Relaxed structures: P6222 CrSi2(10-10) on R-3m RbLaO2(10-14)

3 cells of CrSi2(10-10) on 3 of RbLaO2(10-14), with [1-21-3] along [20-2-1]; the film is strained by +4.2% and +1.1% in the plane and −0.7% along its normal. The learned potential PET-MAD placed the film on the substrate, for up to three pairs of terminations. DFT then relaxed up to 6 Å on each side of the interface, with the rest of the substrate held and the rest of the film rigid, and the same atoms of each slab alone.

The interface (54 Cr, 21 La, 42 O, 21 Rb and 108 Si atoms), relaxed in r2SCAN+rVV10:
246
Lattice="0 7.7844 0 -11.1671 0 0 0 0 56" pbc="T T F"
Rb -11.164 4.903 7.554
Rb -7.441 4.903 7.554
Rb -3.719 4.903 7.554
O -9.307 7.276 7.756
O -5.585 7.276 7.756
O -1.862 7.276 7.756
La -7.446 0.943 7.872
La -3.724 0.943 7.872
La -0.002 0.943 7.872
O -9.306 2.611 8.054
O -5.584 2.611 8.054
O -1.861 2.611 8.054
O -11.164 1.218 10.196
O -7.442 1.218 10.196
O -3.72 1.218 10.196
La -9.309 2.841 10.422
La -5.586 2.841 10.422
La -1.864 2.841 10.422
Rb -9.303 6.656 10.49
Rb -5.58 6.656 10.49
Rb -1.858 6.656 10.49
O -7.444 4.396 10.701
O -3.722 4.396 10.701
O 0 4.396 10.701
O -9.306 2.97 12.913
O -5.583 2.97 12.913
O -1.861 2.97 12.913
Rb -7.445 0.664 13.151
Rb -3.722 0.664 13.151
Rb 0 0.664 13.151
La -7.445 4.557 13.151
La -3.722 4.557 13.151
La 0 4.557 13.151
O -9.306 6.144 13.389
O -5.583 6.144 13.389
O -1.861 6.144 13.389
O -7.445 4.75 15.601
O -3.722 4.75 15.601
O 0 4.75 15.601
Rb -9.306 2.445 15.839
Rb -5.583 2.445 15.839
Rb -1.861 2.445 15.839
La -9.306 6.337 15.839
La -5.583 6.337 15.839
La -1.861 6.337 15.839
O -7.445 0.139 16.077
O -3.722 0.139 16.077
O 0 0.139 16.077
O -9.306 6.53 18.289
O -5.583 6.53 18.289
O -1.861 6.53 18.289
La -7.445 0.332 18.527
La -3.722 0.332 18.527
La 0 0.332 18.527
Rb -7.445 4.224 18.527
Rb -3.722 4.224 18.527
Rb 0 4.224 18.527
O -9.306 1.919 18.765
O -5.583 1.919 18.765
O -1.861 1.919 18.765
O -0.017 0.521 20.945
O -7.416 0.513 20.978
O -3.736 0.552 20.984
La -5.54 2.131 21.137
La -9.326 2.072 21.198
La -1.893 2.204 21.192
O -3.774 3.639 21.21
Rb -5.53 5.908 21.179
Rb -9.241 6.041 21.253
Rb -1.895 6.103 21.318
O 0 3.817 21.405
O -7.43 3.604 21.548
O -9.457 2.443 23.488
O -1.964 2.764 23.545
O -5.562 5.012 23.721
La -0.035 3.986 23.763
Rb -3.465 0.299 23.872
La -7.393 3.546 23.975
Rb -6.971 7.227 24.136
O -5.418 2.158 24.475
La -3.736 4.03 24.471
Rb -10.373 0.123 24.628
O -9.152 5.133 24.617
O -1.632 6.101 24.591
Cr -5.622 1.91 26.302
Cr -1.889 6.72 26.252
Cr -9.327 4.654 26.354
Si -0.158 3.375 26.832
Si -7.682 0.945 26.882
Si -4.045 6.004 26.896
Si -3.794 0.617 27.325
Si -7.523 3.306 27.33
Si -0.822 0.975 27.363
Si -4.373 3.583 27.486
Si -0.062 5.738 27.453
Si -8.108 6.28 27.525
Cr -9.63 2.157 28.149
Cr -2.219 4.734 28.148
Cr -5.942 7.347 28.123
Si -2.455 2.32 28.64
Si -5.672 1.942 28.726
Si -6.237 4.977 28.727
Si -1.933 7.084 28.737
Si -10.016 7.588 28.701
Si -9.355 4.54 28.752
Si -7.829 0.868 29.335
Si -0.365 3.457 29.312
Si -4.088 6.053 29.341
Cr -3.76 0.645 29.949
Cr -0.666 1.063 29.969
Cr -7.487 3.261 29.964
Cr -4.409 3.684 29.974
Cr -0.047 5.836 29.977
Cr -8.111 6.286 29.995
Si -9.667 2.18 30.567
Si -2.222 4.755 30.574
Si -5.938 7.371 30.568
Si -5.626 1.959 31.239
Si -2.525 2.379 31.205
Si -6.248 4.987 31.234
Si -1.907 7.14 31.246
Si -9.969 7.582 31.228
Si -9.357 4.553 31.251
Cr -7.796 0.883 31.847
Cr -0.354 3.469 31.846
Cr -4.075 6.067 31.85
Si -3.781 0.66 32.456
Si -0.644 1.094 32.454
Si -7.504 3.255 32.456
Si -4.366 3.689 32.454
Si -0.059 5.849 32.456
Si -8.088 6.283 32.454
Si -9.658 2.172 33.1
Si -2.213 4.767 33.1
Si -5.936 7.361 33.1
Cr -5.619 1.958 33.716
Cr -2.53 2.389 33.714
Cr -9.341 4.553 33.716
Cr -6.252 4.983 33.714
Cr -1.896 7.148 33.716
Cr -9.975 7.578 33.714
Si -7.796 0.876 34.327
Si -0.352 3.471 34.327
Si -4.074 6.066 34.327
Si -3.755 0.66 34.985
Si -0.672 1.093 34.984
Si -7.478 3.255 34.985
Si -4.394 3.688 34.984
Si -0.033 5.85 34.985
Si -8.117 6.283 34.984
Cr -9.659 2.175 35.595
Cr -2.214 4.77 35.595
Cr -5.936 7.365 35.595
Si -5.643 1.957 36.208
Si -2.505 2.391 36.205
Si -9.365 4.552 36.208
Si -6.227 4.986 36.205
Si -1.92 7.147 36.208
Si -9.95 7.581 36.205
Si -7.797 0.875 36.852
Si -0.352 3.469 36.852
Si -4.075 6.064 36.852
Cr -3.758 0.661 37.467
Cr -0.669 1.091 37.465
Cr -7.48 3.256 37.467
Cr -4.391 3.686 37.465
Cr -0.035 5.85 37.467
Cr -8.114 6.281 37.465
Si -9.658 2.174 38.079
Si -2.213 4.769 38.079
Si -5.935 7.363 38.079
Si -5.616 1.958 38.736
Si -2.533 2.391 38.735
Si -9.339 4.553 38.736
Si -6.255 4.986 38.735
Si -1.894 7.147 38.736
Si -9.978 7.58 38.735
Cr -7.798 0.878 39.347
Cr -0.353 3.473 39.347
Cr -4.075 6.067 39.347
Si -3.781 0.66 39.959
Si -0.644 1.094 39.957
Si -7.504 3.255 39.959
Si -4.366 3.689 39.957
Si -0.059 5.849 39.959
Si -8.088 6.283 39.957
Si -9.658 2.172 40.603
Si -2.213 4.767 40.603
Si -5.936 7.361 40.603
Cr -5.619 1.958 41.219
Cr -2.53 2.389 41.217
Cr -9.341 4.553 41.219
Cr -6.252 4.983 41.217
Cr -1.896 7.148 41.219
Cr -9.975 7.578 41.217
Si -7.796 0.876 41.83
Si -0.352 3.471 41.83
Si -4.074 6.066 41.83
Si -3.755 0.66 42.488
Si -0.672 1.093 42.487
Si -7.478 3.255 42.488
Si -4.394 3.688 42.487
Si -0.033 5.85 42.488
Si -8.117 6.283 42.487
Cr -9.659 2.175 43.098
Cr -2.214 4.77 43.098
Cr -5.936 7.365 43.098
Si -5.635 1.96 43.726
Si -2.509 2.391 43.72
Si -9.358 4.554 43.726
Si -6.232 4.986 43.72
Si -1.913 7.149 43.726
Si -9.954 7.58 43.72
Si -7.798 0.875 44.364
Si -0.353 3.47 44.364
Si -4.075 6.064 44.364
Cr -3.757 0.666 44.945
Cr -7.479 3.261 44.945
Cr -0.035 5.856 44.945
Cr -0.668 1.089 44.956
Cr -4.39 3.684 44.956
Cr -8.112 6.279 44.956
Si -9.658 2.185 45.625
Si -2.213 4.779 45.625
Si -5.936 7.374 45.625
Si -2.539 2.385 46.246
Si -6.261 4.979 46.246
Si -9.983 7.574 46.246
Si -5.595 1.97 46.26
Si -9.317 4.565 46.26
Si -1.873 7.16 46.26
Cr -7.757 0.889 46.796
Cr -0.312 3.484 46.796
Cr -4.034 6.079 46.796
Si -3.696 0.602 47.552
Si -0.642 1.147 47.595
Si -7.418 3.197 47.552
Si -4.364 3.742 47.595
Si -11.14 5.792 47.552
Si -8.086 6.336 47.595
Si -9.603 2.115 48.132
Si -2.158 4.71 48.132
Si -5.88 7.305 48.132
Cr -2.476 2.416 48.528
Cr -6.198 5.01 48.528
Cr -9.921 7.605 48.528

The strained slab of P6222 CrSi2(10-10) alone (54 Cr and 108 Si atoms), relaxed in r2SCAN+rVV10:
162
Lattice="0 7.7844 0 -11.1671 0 0 0 0 35.84" pbc="T T F"
Cr -5.623 1.88 6.88
Cr -9.345 4.475 6.88
Cr -1.901 7.069 6.88
Si -7.655 0.845 7.271
Si -0.21 3.44 7.271
Si -3.933 6.034 7.271
Si -3.789 0.628 7.796
Si -7.512 3.223 7.796
Si -0.067 5.818 7.796
Si -0.619 1.019 7.889
Si -4.341 3.614 7.889
Si -8.064 6.209 7.889
Cr -9.64 2.124 8.591
Cr -2.195 4.719 8.59
Cr -5.917 7.314 8.591
Si -5.644 1.947 9.184
Si -2.491 2.358 9.163
Si -9.366 4.542 9.183
Si -6.213 4.952 9.162
Si -1.921 7.137 9.184
Si -9.936 7.547 9.163
Si -7.803 0.862 9.764
Si -0.358 3.456 9.764
Si -4.081 6.051 9.764
Cr -3.759 0.653 10.411
Cr -0.665 1.085 10.434
Cr -7.481 3.248 10.411
Cr -4.387 3.68 10.434
Cr -0.036 5.843 10.411
Cr -8.11 6.274 10.434
Si -9.655 2.17 11.015
Si -2.21 4.765 11.015
Si -5.932 7.36 11.015
Si -5.621 1.955 11.691
Si -2.516 2.387 11.678
Si -9.344 4.55 11.691
Si -6.238 4.982 11.678
Si -1.899 7.144 11.691
Si -9.961 7.576 11.678
Cr -7.786 0.879 12.301
Cr -0.342 3.474 12.301
Cr -4.064 6.069 12.301
Si -3.774 0.659 12.907
Si -0.636 1.093 12.905
Si -7.496 3.254 12.907
Si -4.358 3.688 12.905
Si -0.051 5.849 12.907
Si -8.081 6.283 12.905
Si -9.65 2.171 13.551
Si -2.206 4.766 13.551
Si -5.928 7.361 13.551
Cr -5.611 1.957 14.167
Cr -2.522 2.388 14.165
Cr -9.333 4.552 14.167
Cr -6.244 4.983 14.165
Cr -1.889 7.147 14.167
Cr -9.967 7.577 14.165
Si -7.788 0.875 14.779
Si -0.344 3.47 14.779
Si -4.066 6.065 14.779
Si -3.747 0.66 15.436
Si -0.664 1.093 15.435
Si -7.47 3.255 15.436
Si -4.386 3.688 15.435
Si -0.025 5.849 15.436
Si -8.109 6.282 15.435
Cr -9.651 2.175 16.046
Cr -2.206 4.769 16.046
Cr -5.928 7.364 16.046
Si -5.635 1.956 16.659
Si -2.497 2.39 16.657
Si -9.357 4.551 16.659
Si -6.219 4.985 16.657
Si -1.912 7.146 16.659
Si -9.942 7.58 16.657
Si -7.789 0.874 17.303
Si -0.344 3.469 17.303
Si -4.067 6.063 17.303
Cr -3.75 0.66 17.918
Cr -0.661 1.09 17.916
Cr -7.472 3.255 17.918
Cr -4.383 3.685 17.916
Cr -0.027 5.849 17.918
Cr -8.106 6.28 17.916
Si -9.65 2.173 18.53
Si -2.205 4.768 18.53
Si -5.927 7.362 18.53
Si -5.609 1.957 19.188
Si -2.525 2.39 19.187
Si -9.331 4.552 19.188
Si -6.247 4.985 19.187
Si -1.886 7.147 19.188
Si -9.97 7.58 19.187
Cr -7.79 0.877 19.798
Cr -0.345 3.472 19.798
Cr -4.067 6.067 19.798
Si -3.774 0.659 20.41
Si -0.636 1.093 20.408
Si -7.496 3.254 20.41
Si -4.358 3.688 20.408
Si -0.051 5.849 20.41
Si -8.081 6.283 20.408
Si -9.65 2.171 21.054
Si -2.206 4.766 21.054
Si -5.928 7.361 21.054
Cr -5.611 1.957 21.67
Cr -2.522 2.388 21.668
Cr -9.333 4.552 21.67
Cr -6.244 4.983 21.668
Cr -1.889 7.147 21.67
Cr -9.967 7.577 21.668
Si -7.788 0.875 22.282
Si -0.344 3.47 22.282
Si -4.066 6.065 22.282
Si -3.747 0.66 22.939
Si -0.664 1.093 22.938
Si -7.47 3.255 22.939
Si -4.386 3.688 22.938
Si -0.025 5.849 22.939
Si -8.109 6.282 22.938
Cr -9.651 2.175 23.549
Cr -2.206 4.769 23.549
Cr -5.928 7.364 23.549
Si -5.628 1.959 24.177
Si -2.502 2.39 24.172
Si -9.35 4.554 24.177
Si -6.224 4.985 24.172
Si -1.905 7.148 24.177
Si -9.946 7.58 24.172
Si -7.79 0.874 24.815
Si -0.345 3.469 24.815
Si -4.067 6.064 24.815
Cr -3.749 0.665 25.397
Cr -0.66 1.089 25.407
Cr -7.471 3.26 25.397
Cr -4.382 3.683 25.407
Cr -0.027 5.855 25.397
Cr -8.104 6.278 25.407
Si -9.65 2.184 26.076
Si -2.205 4.779 26.076
Si -5.928 7.373 26.076
Si -5.587 1.969 26.711
Si -2.531 2.384 26.697
Si -9.309 4.564 26.711
Si -6.253 4.979 26.697
Si -1.865 7.159 26.711
Si -9.976 7.573 26.697
Cr -7.749 0.888 27.247
Cr -0.304 3.483 27.247
Cr -4.027 6.078 27.247
Si -3.688 0.601 28.003
Si -0.634 1.146 28.047
Si -7.41 3.196 28.003
Si -4.356 3.741 28.047
Si -11.132 5.791 28.003
Si -8.079 6.336 28.047
Si -9.595 2.114 28.583
Si -2.15 4.709 28.583
Si -5.873 7.304 28.583
Cr -2.468 2.415 28.98
Cr -6.19 5.01 28.98
Cr -9.913 7.604 28.98
